Relaxed structures from a DFT study of Zn on Si's site next to interstitial F in Si (Fd-3m)

They can include metastable forms, forms that only their symmetry keeps from distorting, and reference structures, such as a clean host or a free molecule. Many lattices were held, and may come from another functional. Learned potentials proposed many of the starting structures, and made any amorphous part.

A supercell with the defect (1 F, 215 Si and 1 Zn atoms, charge -1), relaxed in r2SCAN:
217
Lattice="16.3327 0 0 0 0 16.3327 0 -16.3327 0" pbc="T T T"
Si 0.679 -15.652 0.678
Si 6.13 -15.65 0.689
Si 11.567 -15.65 0.684
Si 3.401 -12.93 0.679
Si 8.847 -12.93 0.681
Si 14.289 -12.928 0.685
Si 0.682 -10.197 0.693
Si 6.125 -10.209 0.678
Si 11.569 -10.208 0.682
Si 3.406 -7.492 0.671
Si 8.849 -7.486 0.678
Si 14.29 -7.491 0.689
Si 0.682 -4.767 0.678
Si 6.13 -4.767 0.671
Si 11.57 -4.762 0.679
Si 3.405 -2.043 0.677
Si 8.841 -2.043 0.688
Si 14.291 -2.041 0.677
Si 4.762 -14.288 2.041
Si 10.209 -14.288 2.044
Si 15.653 -14.292 2.042
Si 2.042 -11.571 2.042
Si 7.486 -11.569 2.041
Si 12.929 -11.569 2.044
Si 15.649 -8.853 2.04
Si 4.765 -8.849 2.039
Si 10.209 -8.846 2.041
Si 2.046 -6.135 2.027
Si 7.489 -6.125 2.039
Si 12.928 -6.122 2.042
Si 4.774 -3.405 2.028
Si 10.211 -3.402 2.041
Si 15.653 -3.404 2.037
Si 2.044 -0.68 2.037
Si 7.497 -0.677 2.035
Si 12.932 -0.68 2.042
Si 3.401 -15.651 3.4
Si 8.846 -15.651 3.401
Si 14.292 -15.654 3.405
Si 0.679 -12.932 3.405
Si 6.124 -12.93 3.403
Si 11.571 -12.932 3.407
Si 3.404 -10.213 3.402
Si 8.849 -10.21 3.403
Si 14.291 -10.207 3.402
Si 0.687 -7.51 3.38
Si 6.129 -7.49 3.399
Si 11.57 -7.485 3.403
Si 3.417 -4.779 3.379
Si 8.853 -4.766 3.401
Si 14.29 -4.761 3.401
Si 0.684 -2.045 3.396
Si 6.154 -2.047 3.374
Si 11.571 -2.041 3.405
Si 15.65 -6.167 4.718
Si 2.06 -3.419 4.73
Si 4.815 -0.675 4.71
Si 2.034 -14.299 4.773
Si 7.487 -14.288 4.763
Si 12.933 -14.293 4.768
Si 4.762 -11.573 4.765
Si 10.21 -11.57 4.765
Si 15.648 -11.565 4.759
Si 2.042 -8.855 4.761
Si 7.488 -8.849 4.763
Si 12.929 -8.848 4.763
Si 4.769 -6.13 4.759
Si 10.213 -6.123 4.764
Si 7.495 -3.403 4.759
Si 12.938 -3.394 4.773
Si 10.204 -0.677 4.758
Si 15.658 -0.686 4.762
Si 0.708 -4.842 6.044
Si 3.495 -2.071 6.031
Si 0.676 -15.666 6.14
Si 6.129 -15.652 6.123
Si 11.567 -15.665 6.119
Si 3.398 -12.934 6.129
Si 8.849 -12.932 6.125
Si 14.305 -12.933 6.121
Si 0.681 -10.214 6.125
Si 6.127 -10.214 6.123
Si 11.573 -10.211 6.126
Si 3.414 -7.502 6.117
Si 8.853 -7.489 6.123
Si 14.291 -7.49 6.123
Si 6.143 -4.777 6.115
Si 11.572 -4.76 6.128
Si 8.852 -2.043 6.124
Si 14.302 -2.034 6.139
Si 15.669 -3.519 7.379
Si 2.176 -0.702 7.36
Si 4.762 -14.295 7.488
Si 10.211 -14.289 7.486
Si 15.625 -14.299 7.505
Si 2.033 -11.579 7.495
Si 7.487 -11.57 7.485
Si 12.93 -11.574 7.486
Si 4.767 -8.855 7.485
Si 15.652 -8.852 7.484
Si 10.211 -8.848 7.485
Si 2.052 -6.148 7.473
Si 7.496 -6.13 7.484
Si 12.934 -6.122 7.488
Si 4.79 -3.414 7.471
Si 10.217 -3.395 7.493
Si 7.491 -0.68 7.484
Si 12.932 -0.653 7.501
Si 0.952 -2.301 8.532
Si 3.401 -15.661 8.85
Si 8.85 -15.651 8.848
Si 6.124 -12.93 8.847
Si 3.402 -10.213 8.847
Si 8.819 -10.181 8.846
Si 14.289 -10.212 8.849
Si 0.681 -7.492 8.845
Si 6.125 -7.486 8.842
Si 11.568 -7.486 8.847
Si 3.431 -4.792 8.83
Si 8.851 -4.765 8.846
Si 6.131 -2.043 8.844
Si 14.169 -15.535 8.854
Si 0.673 -12.945 8.856
Si 11.504 -12.866 8.855
Si 14.296 -4.763 8.852
Si 11.581 -2.036 8.854
F 16.274 -1.22 9.224
Si 2.039 -14.293 10.227
Si 7.487 -14.29 10.207
Si 12.845 -14.206 10.201
Si 4.773 -11.561 10.211
Si 15.648 -11.574 10.212
Si 10.163 -11.523 10.213
Si 2.042 -8.851 10.208
Si 7.472 -8.833 10.21
Si 12.929 -8.847 10.208
Si 4.776 -6.136 10.205
Si 10.199 -6.135 10.211
Si 15.654 -6.13 10.205
Si 2.087 -3.447 10.214
Si 7.49 -3.403 10.207
Si 12.926 -3.404 10.227
Si 4.769 -0.683 10.205
Si 10.214 -0.676 10.211
Zn 15.2 -0.232 10.675
Si 6.126 -15.652 11.57
Si 11.568 -15.645 11.577
Si 3.414 -12.928 11.554
Si 8.84 -12.925 11.573
Si 14.281 -12.928 11.578
Si 0.678 -10.212 11.57
Si 6.126 -10.202 11.568
Si 11.562 -10.2 11.574
Si 3.399 -7.485 11.568
Si 8.839 -7.487 11.568
Si 14.29 -7.487 11.57
Si 0.662 -4.758 11.573
Si 6.123 -4.76 11.568
Si 11.563 -4.777 11.556
Si 3.396 -2.023 11.573
Si 8.851 -2.04 11.569
Si 0.714 -15.574 11.66
Si 14.214 -2.082 11.653
Si 4.762 -14.291 12.93
Si 10.203 -14.29 12.931
Si 2.042 -11.575 12.927
Si 7.481 -11.566 12.932
Si 12.929 -11.562 12.932
Si 4.762 -8.845 12.928
Si 10.205 -8.841 12.933
Si 15.652 -8.848 12.93
Si 2.036 -6.12 12.926
Si 7.484 -6.122 12.928
Si 12.931 -6.122 12.93
Si 4.759 -3.396 12.926
Si 10.214 -3.402 12.928
Si 15.626 -3.407 12.948
Si 2.047 -0.654 12.949
Si 7.488 -0.68 12.93
Si 15.67 -14.24 12.979
Si 12.884 -0.701 12.975
Si 3.42 -15.659 14.308
Si 8.841 -15.648 14.296
Si 14.287 -15.649 14.285
Si 0.67 -12.887 14.333
Si 6.121 -12.929 14.291
Si 11.568 -12.929 14.292
Si 3.4 -10.21 14.285
Si 8.846 -10.207 14.291
Si 14.286 -10.201 14.297
Si 0.678 -7.486 14.292
Si 6.124 -7.485 14.288
Si 11.568 -7.481 14.291
Si 3.399 -4.761 14.289
Si 8.848 -4.761 14.285
Si 14.298 -4.78 14.307
Si 0.677 -2.038 14.284
Si 6.125 -2.039 14.291
Si 11.529 -2.031 14.329
Si 2.041 -8.849 15.647
Si 4.764 -6.124 15.646
Si 10.208 -6.121 15.65
Si 2.037 -3.398 15.648
Si 7.489 -3.401 15.647
Si 12.928 -3.401 15.649
Si 15.65 -0.677 15.647
Si 2.041 -14.288 15.65
Si 7.482 -14.287 15.654
Si 12.932 -14.292 15.652
Si 4.761 -11.568 15.65
Si 10.208 -11.568 15.652
Si 15.649 -11.54 15.68
Si 7.485 -8.845 15.651
Si 12.927 -8.841 15.655
Si 15.648 -6.138 15.665
Si 4.779 -0.676 15.666
Si 10.183 -0.676 15.677
